Relaxed structures: Cd0.6875Mg0.3125Se0.25Te0.75/Cd0.6875Mg0.3125Te on CdTe(001)

Each layer is strained to the substrate's lattice, and an alloy is one quasirandom cell.

Bulk Cd0.6875Mg0.3125Se0.25Te0.75, strained in its (001) plane (11 Cd, 5 Mg, 4 Se and 12 Te atoms), relaxed in r2SCAN+rVV10:
32
Lattice="9.232 0 0 0 9.232 0 0 0 12.3717" pbc="T T T"
Cd 0.125 4.629 0.841
Cd 4.492 4.637 0.871
Cd 0.118 9.227 0.868
Cd 4.499 9.216 0.897
Te 6.938 4.64 2.345
Te 6.94 9.205 2.349
Se 2.293 4.678 2.409
Se 2.292 9.175 2.42
Cd 2.303 2.313 3.732
Mg 2.196 6.925 3.786
Cd 6.925 2.297 3.912
Cd 7.002 6.932 4.011
Te 0.053 2.307 5.432
Te 4.562 2.282 5.437
Se 0.099 6.902 5.37
Te 4.521 6.947 5.393
Mg 0.005 4.741 6.817
Mg 4.613 4.628 6.921
Cd 0.099 9.119 6.92
Mg 4.497 9.216 7.019
Te 2.281 4.626 8.415
Te 6.951 4.658 8.445
Se 2.327 9.215 8.432
Te 6.923 9.19 8.454
Cd 2.305 2.222 9.919
Cd 2.316 7.004 9.945
Cd 6.938 2.307 10.053
Mg 6.923 6.925 10.08
Te 0.06 2.297 11.623
Te 4.566 2.298 11.632
Te 0.031 6.942 11.593
Te 4.591 6.939 11.606

A superlattice of the two layers (36 Cd, 12 Mg, 7 Se and 41 Te atoms), relaxed in r2SCAN:
96
Lattice="9.232 0 0 0 9.232 0 0 0 37.9636" pbc="T T T"
Cd 0.101 4.62 0.834
Cd 0.121 9.226 0.819
Cd 4.496 4.647 0.883
Cd 4.482 9.195 0.876
Te 6.94 9.197 2.312
Te 6.934 4.636 2.356
Se 2.278 4.68 2.402
Se 2.276 9.168 2.407
Cd 2.299 2.31 3.733
Mg 2.185 6.922 3.777
Cd 6.919 2.276 3.9
Cd 7.005 6.942 4
Te 0.044 2.321 5.43
Te 4.56 2.277 5.436
Se 0.099 6.911 5.365
Te 4.515 6.949 5.372
Mg 0.012 4.763 6.813
Mg 4.617 4.639 6.901
Cd 0.089 9.13 6.916
Mg 4.482 9.203 7.005
Te 2.289 4.627 8.398
Te 6.951 4.662 8.429
Se 2.324 9.213 8.421
Te 6.906 9.184 8.446
Cd 2.307 2.222 9.908
Cd 2.319 7.002 9.938
Cd 6.931 2.307 10.043
Mg 6.928 6.92 10.068
Te 0.059 2.291 11.613
Te 4.563 2.296 11.631
Te 0.03 6.942 11.585
Te 4.598 6.94 11.596
Cd 0.135 4.626 13.204
Cd 4.48 4.642 13.238
Cd 0.112 9.225 13.244
Cd 4.5 9.211 13.271
Te 6.938 4.644 14.696
Te 6.937 9.212 14.738
Se 2.291 4.679 14.794
Se 2.291 9.167 14.799
Cd 2.302 2.308 16.125
Mg 2.194 6.922 16.173
Cd 6.917 2.326 16.284
Cd 7.016 6.913 16.378
Se 0.098 6.928 17.744
Te 0.043 2.311 17.815
Te 4.565 2.285 17.828
Te 4.532 6.953 17.759
Cd 0.042 4.735 19.3
Cd 0.046 9.119 19.312
Cd 4.583 4.648 19.385
Mg 4.598 9.205 19.384
Te 6.952 4.64 20.933
Te 6.928 9.206 20.915
Te 2.286 4.637 21.019
Te 2.329 9.207 20.989
Cd 6.945 2.302 22.543
Cd 2.295 2.295 22.608
Cd 6.921 6.928 22.596
Cd 2.32 6.931 22.662
Te 4.638 2.332 24.212
Te 9.218 2.306 24.236
Te 9.218 6.927 24.249
Te 4.64 6.895 24.27
Cd 4.633 0.016 25.846
Mg 4.63 4.597 25.846
Cd 9.226 0.004 25.878
Cd 9.229 4.613 25.879
Te 6.921 0.002 27.518
Te 2.351 4.642 27.464
Te 6.888 4.615 27.487
Te 2.321 9.203 27.489
Cd 2.321 2.313 29.085
Mg 6.916 2.318 29.059
Mg 2.319 6.913 29.091
Mg 6.915 6.915 29.068
Te 9.222 6.921 30.636
Te 4.66 2.278 30.691
Te 9.196 2.311 30.656
Te 4.628 6.955 30.666
Cd 4.645 4.622 32.28
Cd 9.204 4.619 32.294
Mg 4.637 9.226 32.291
Cd 9.201 9.229 32.292
Te 2.334 0.007 33.853
Te 6.891 0.007 33.94
Te 2.312 4.606 33.877
Te 6.919 4.609 33.968
Cd 2.328 2.3 35.507
Cd 2.308 6.928 35.475
Cd 6.902 2.299 35.623
Cd 6.918 6.932 35.59
Te 0.046 2.309 37.172
Te 4.564 2.307 37.239
Te 0.042 6.921 37.152
Te 4.566 6.92 37.17
